Relaxed structures: I-42d AgAlS2(101) on I4/mmm Rb2HgO2(001)

2 cells of AgAlS2(101) on 4 of Rb2HgO2(001), with [010] along [1-10]; the film is strained by +1.3% and −1.7% in the plane and +0.1% along its normal. The learned potential PET-MAD placed the film on the substrate, for up to three pairs of terminations. DFT then relaxed up to 6 Å on each side of the interface, with the rest of the substrate held and the rest of the film rigid, and the same atoms of each slab alone.

The interface (16 Ag, 16 Al, 12 Hg, 24 O, 24 Rb and 32 S atoms), relaxed in r2SCAN+rVV10:
124
Lattice="4.0872 4.0872 0 -8.1744 8.1744 0 0 0 53.76" pbc="T T F"
Rb -2.037 2.052 6.529
Rb 2.05 2.052 6.529
Rb -6.124 6.139 6.529
Rb -2.037 6.139 6.529
O 0.009 0.011 7.03
O -4.079 4.098 7.03
O 0.009 4.098 7.03
O -4.079 8.185 7.03
Hg 0.004 0.006 8.999
Hg -4.083 4.093 8.999
Hg 0.004 4.093 8.999
Hg -4.083 8.18 8.999
O 0 0 10.968
O -4.087 4.087 10.968
O 0 4.087 10.968
O -4.087 8.174 10.968
Rb -2.044 2.044 11.371
Rb 2.044 2.044 11.371
Rb -6.131 6.131 11.371
Rb -2.044 6.131 11.371
Rb 0 0 13.729
Rb -4.087 4.087 13.729
Rb 0 4.087 13.729
Rb -4.087 8.174 13.729
O -2.044 2.044 14.132
O 2.044 2.044 14.132
O -6.131 6.131 14.132
O -2.044 6.131 14.132
Hg -2.044 2.044 16.116
Hg 2.044 2.044 16.116
Hg -6.131 6.131 16.116
Hg -2.044 6.131 16.116
O -2.044 2.044 18.1
O 2.044 2.044 18.1
O -6.131 6.131 18.1
O -2.044 6.131 18.1
Rb 0 0 18.502
Rb -4.087 4.087 18.502
Rb 0 4.087 18.502
Rb -4.087 8.174 18.502
Rb -2.044 2.044 20.86
Rb 2.044 2.044 20.86
Rb -6.131 6.131 20.86
Rb -2.044 6.131 20.86
O -4.085 4.088 21.249
O -4.086 8.176 21.246
O -0.001 4.086 21.328
O 4.084 4.089 21.262
Hg -4.086 4.085 23.217
Hg 4.075 4.078 23.231
Hg -4.082 8.179 23.213
Hg -0.014 4.073 23.299
O -4.08 8.175 25.172
O -0.007 8.171 25.176
O -4.103 12.237 25.191
O -0.022 4.065 25.269
Rb -6.12 6.135 25.634
Rb -2.054 6.15 25.674
Rb 2.013 6.117 25.699
Rb -6.13 10.161 25.696
S 2.164 3.996 28.49
S -4.012 5.959 28.56
S -0.49 6.451 29.246
S -6.609 8.484 29.252
Al 0.258 4.394 29.414
Al -5.803 6.469 29.665
Al -0.505 0.603 30.041
Al -2.571 6.716 30.052
S -0.851 2.834 30.506
S -2.941 8.93 30.544
Ag 0.768 7.249 31.299
Ag -5.393 9.314 31.315
S 3.08 3.611 31.974
S -3.039 5.621 31.988
Ag 0.568 3.57 32.486
Ag -5.564 5.643 32.45
S 0.285 5.981 33.449
S -5.849 8.023 33.458
Al -1.923 6.182 33.845
Al -8.053 8.226 33.845
S -0.298 2.17 34.469
S -2.341 8.3 34.469
Al -2.415 2.586 35.099
Al -4.458 8.717 35.099
S -2.572 4.794 35.497
S -4.616 10.925 35.497
Ag 1.171 3.055 36.353
Ag -4.96 5.099 36.353
S 1.152 5.533 36.968
S -4.979 7.577 36.968
Ag -1.327 5.564 37.581
Ag -7.458 7.608 37.581
S 0.403 1.817 38.442
S -1.641 7.947 38.442
Al -1.806 1.978 38.84
Al -3.849 8.109 38.84
S -2.224 4.096 39.463
S -4.268 10.227 39.463
Al 1.79 2.469 40.093
Al -4.341 4.513 40.093
S 1.632 4.677 40.491
S -4.499 6.721 40.491
Ag -0.756 4.982 41.348
Ag -6.886 7.025 41.348
S 1.269 1.329 41.962
S -0.775 7.46 41.962
Ag -1.218 1.318 42.593
Ag -3.261 7.449 42.593
S -1.495 3.725 43.435
S -3.539 9.855 43.435
Al -3.706 3.886 43.819
Al -5.749 10.017 43.819
S 1.971 3.951 44.489
S -4.16 5.995 44.489
Al -0.161 4.304 45.203
Al -6.292 6.347 45.203
S -0.434 6.569 45.403
S -6.565 8.613 45.403
Ag -0.708 1.294 45.97
Ag -2.752 7.425 45.97
Ag -2.692 3.158 46.738
Ag -4.736 9.289 46.738
S -0.411 3.437 47.221
S -2.455 9.568 47.221

The strained slab of I-42d AgAlS2(101) alone (16 Ag, 16 Al and 32 S atoms), relaxed in r2SCAN+rVV10:
64
Lattice="4.0872 4.0872 0 -8.1744 8.1744 0 0 0 32" pbc="T T F"
S 2.205 3.98 6.629
S -3.926 6.024 6.629
S -0.417 6.453 7.451
S -6.548 8.496 7.451
Al 0.335 4.4 7.611
Al -5.796 6.444 7.611
Al -0.472 0.602 8.177
Al -2.516 6.733 8.176
S -0.803 2.832 8.662
S -2.847 8.963 8.661
Ag 0.839 7.291 9.485
Ag -5.292 9.335 9.486
S 3.086 3.626 10.116
S -3.045 5.67 10.116
Ag 0.582 3.589 10.647
Ag -5.549 5.632 10.647
S 0.28 5.99 11.599
S -5.851 8.034 11.599
Al -1.929 6.191 11.99
Al -8.059 8.234 11.99
S -0.304 2.178 12.613
S -2.348 8.309 12.613
Al -2.421 2.595 13.243
Al -4.464 8.726 13.243
S -2.579 4.803 13.641
S -4.622 10.934 13.641
Ag 1.165 3.064 14.498
Ag -4.966 5.107 14.498
S 1.146 5.542 15.112
S -4.985 7.585 15.112
Ag -1.333 5.573 15.725
Ag -7.464 7.617 15.725
S 0.397 1.825 16.587
S -1.647 7.956 16.587
Al -1.812 1.987 16.984
Al -3.856 8.117 16.984
S -2.231 4.105 17.607
S -4.274 10.236 17.607
Al 1.783 2.478 18.238
Al -4.347 4.522 18.238
S 1.626 4.686 18.636
S -4.505 6.73 18.636
Ag -0.762 4.99 19.492
Ag -6.892 7.034 19.492
S 1.263 1.338 20.107
S -0.781 7.468 20.107
Ag -1.224 1.327 20.737
Ag -3.267 7.457 20.737
S -1.501 3.733 21.579
S -3.545 9.864 21.579
Al -3.712 3.895 21.963
Al -5.755 10.026 21.963
S 1.965 3.96 22.634
S -4.166 6.003 22.634
Al -0.167 4.313 23.347
Al -6.298 6.356 23.347
S -0.44 6.578 23.547
S -6.571 8.621 23.547
Ag -0.714 1.303 24.114
Ag -2.758 7.434 24.114
Ag -2.698 3.167 24.882
Ag -4.742 9.298 24.882
S -0.417 3.446 25.366
S -2.461 9.577 25.366

The interface (16 Ag, 16 Al, 12 Hg, 24 O, 24 Rb and 32 S atoms), relaxed in r2SCAN+rVV10:
124
Lattice="4.0872 4.0872 0 -8.1744 8.1744 0 0 0 53.76" pbc="T T F"
Rb -2.037 2.052 6.539
Rb 2.05 2.052 6.539
Rb -6.124 6.139 6.539
Rb -2.037 6.139 6.539
O 0.009 0.011 7.04
O -4.079 4.098 7.04
O 0.009 4.098 7.04
O -4.079 8.185 7.04
Hg 0.004 0.006 9.009
Hg -4.083 4.093 9.009
Hg 0.004 4.093 9.009
Hg -4.083 8.18 9.009
O 0 0 10.978
O -4.087 4.087 10.978
O 0 4.087 10.978
O -4.087 8.174 10.978
Rb -2.044 2.044 11.38
Rb 2.044 2.044 11.38
Rb -6.131 6.131 11.38
Rb -2.044 6.131 11.38
Rb 0 0 13.739
Rb -4.087 4.087 13.739
Rb 0 4.087 13.739
Rb -4.087 8.174 13.739
O -2.044 2.044 14.141
O 2.044 2.044 14.141
O -6.131 6.131 14.141
O -2.044 6.131 14.141
Hg -2.044 2.044 16.125
Hg 2.044 2.044 16.125
Hg -6.131 6.131 16.125
Hg -2.044 6.131 16.125
O -2.044 2.044 18.109
O 2.044 2.044 18.109
O -6.131 6.131 18.109
O -2.044 6.131 18.109
Rb 0 0 18.512
Rb -4.087 4.087 18.512
Rb 0 4.087 18.512
Rb -4.087 8.174 18.512
Rb -2.044 2.044 20.87
Rb 2.044 2.044 20.87
Rb -6.131 6.131 20.87
Rb -2.044 6.131 20.87
O -0.015 0.015 21.22
O -4.073 4.075 21.198
O -4.084 8.177 21.212
O -0.04 4.038 21.663
Hg 4.037 4.082 23.192
Hg 0.015 8.14 23.169
Hg -4.071 8.175 23.179
Hg -0.118 3.905 23.62
O 4.008 4.047 25.148
O 0.002 8.109 25.122
O -4.066 8.165 25.136
Rb -6.108 6.131 25.529
O -0.124 3.876 25.63
Rb 1.862 5.948 25.741
Rb -2.159 6.192 25.745
Rb -6.066 10.067 25.738
Ag -0.393 3.694 27.816
S -0.123 6.142 28.43
S -6.289 8.139 28.442
Ag -2.643 9.982 28.92
Ag -2.151 5.559 29.619
Ag 3.761 3.943 29.679
S -0.959 2.288 29.917
S -3.07 8.03 30.149
Al 0.877 6.38 30.35
Al -5.307 8.381 30.413
S -5.68 10.521 31.076
S -3.635 4.381 31.154
Al 0.372 2.822 31.678
Al -1.677 8.927 31.712
S 0.3 5.024 32.087
S -5.941 7.042 32.134
Ag -2.098 5.333 32.969
Ag -4.259 11.473 32.959
S -0.148 1.683 33.58
S -2.192 7.814 33.58
Ag 1.46 5.801 34.193
Ag -4.671 7.845 34.193
S -2.941 4.097 35.054
S -4.984 10.228 35.054
Al 0.981 2.215 35.452
Al -1.062 8.346 35.452
S 0.563 4.333 36.075
S -5.568 6.377 36.075
Al -1.554 4.75 36.706
Al -3.598 10.881 36.706
S 0.332 0.827 37.103
S -1.712 6.958 37.103
Ag 2.032 5.219 37.96
Ag -4.099 7.263 37.96
S -2.075 3.61 38.574
S -4.119 9.74 38.574
Ag 1.577 1.597 39.188
Ag -0.466 7.728 39.188
S 1.263 3.98 40.049
S -4.867 6.024 40.049
Al -0.945 4.142 40.446
Al -2.989 10.273 40.446
S -1.364 6.26 41.07
S -7.495 8.304 41.07
Al 2.65 4.633 41.7
Al -3.481 6.677 41.7
S -1.595 2.754 42.098
S -3.639 8.885 42.098
Ag 0.096 7.15 43.015
Ag -6.034 9.194 43.015
S 2.129 3.512 43.571
S -4.002 5.556 43.571
Ag -0.334 3.342 44.221
Ag -2.378 9.473 44.221
S -0.7 5.772 45.007
S -6.831 7.816 45.007
Al 3.204 4.042 45.507
Al -2.927 6.086 45.507
Al 0.879 6.906 46.046
Al -5.251 8.95 46.046
S -1.166 2.05 46.236
S -3.209 8.181 46.236
S 2.497 2.631 47.053
S -3.634 4.675 47.053

The strained slab of I-42d AgAlS2(101) alone (16 Ag, 16 Al and 32 S atoms), relaxed in r2SCAN+rVV10:
64
Lattice="4.0872 4.0872 0 -8.1744 8.1744 0 0 0 32" pbc="T T F"
S -0.154 6.041 6.638
S -6.285 8.085 6.638
Ag -0.466 3.751 7.066
Ag -2.509 9.882 7.066
Ag -2.318 5.727 7.871
Ag -4.362 11.857 7.871
S -1.094 1.93 8.44
S -3.137 8.061 8.44
Al 0.729 6.282 8.649
Al -5.402 8.326 8.649
S -3.722 4.321 9.367
S -5.766 10.452 9.367
Al 0.303 2.735 10.035
Al -1.74 8.866 10.035
S 0.147 4.944 10.409
S -5.984 6.988 10.409
Ag -2.262 5.226 11.258
Ag -4.305 11.357 11.258
S -0.217 1.583 11.893
S -2.261 7.714 11.893
Ag 1.391 5.701 12.507
Ag -4.739 7.745 12.507
S -3.01 3.997 13.368
S -5.053 10.128 13.368
Al 0.912 2.115 13.765
Al -1.131 8.246 13.765
S 0.494 4.233 14.389
S -5.637 6.277 14.389
Al -1.623 4.65 15.019
Al -3.667 10.781 15.019
S 0.263 0.727 15.416
S -1.781 6.858 15.416
Ag 1.963 5.119 16.273
Ag -4.168 7.162 16.273
S -2.144 3.51 16.888
S -4.187 9.64 16.888
Ag -0.535 7.628 17.501
Ag -6.666 9.671 17.501
S 1.195 3.88 18.362
S -4.936 5.924 18.362
Al -1.014 4.042 18.76
Al -3.058 10.172 18.76
S -1.433 6.16 19.383
S -7.564 8.204 19.383
Al 2.581 4.533 20.013
Al -3.55 6.577 20.013
S -1.664 2.654 20.411
S -3.708 8.785 20.411
Ag 0.028 7.05 21.328
Ag -6.103 9.094 21.328
S 2.06 3.412 21.884
S -4.071 5.455 21.884
Ag -0.403 3.242 22.535
Ag -2.447 9.372 22.535
S -0.769 5.672 23.321
S -6.9 7.715 23.321
Al 3.135 3.942 23.821
Al -2.996 5.986 23.821
Al 0.811 6.806 24.36
Al -5.32 8.849 24.36
S -1.235 1.95 24.549
S -3.278 8.081 24.549
S 2.428 2.531 25.366
S -3.702 4.575 25.366
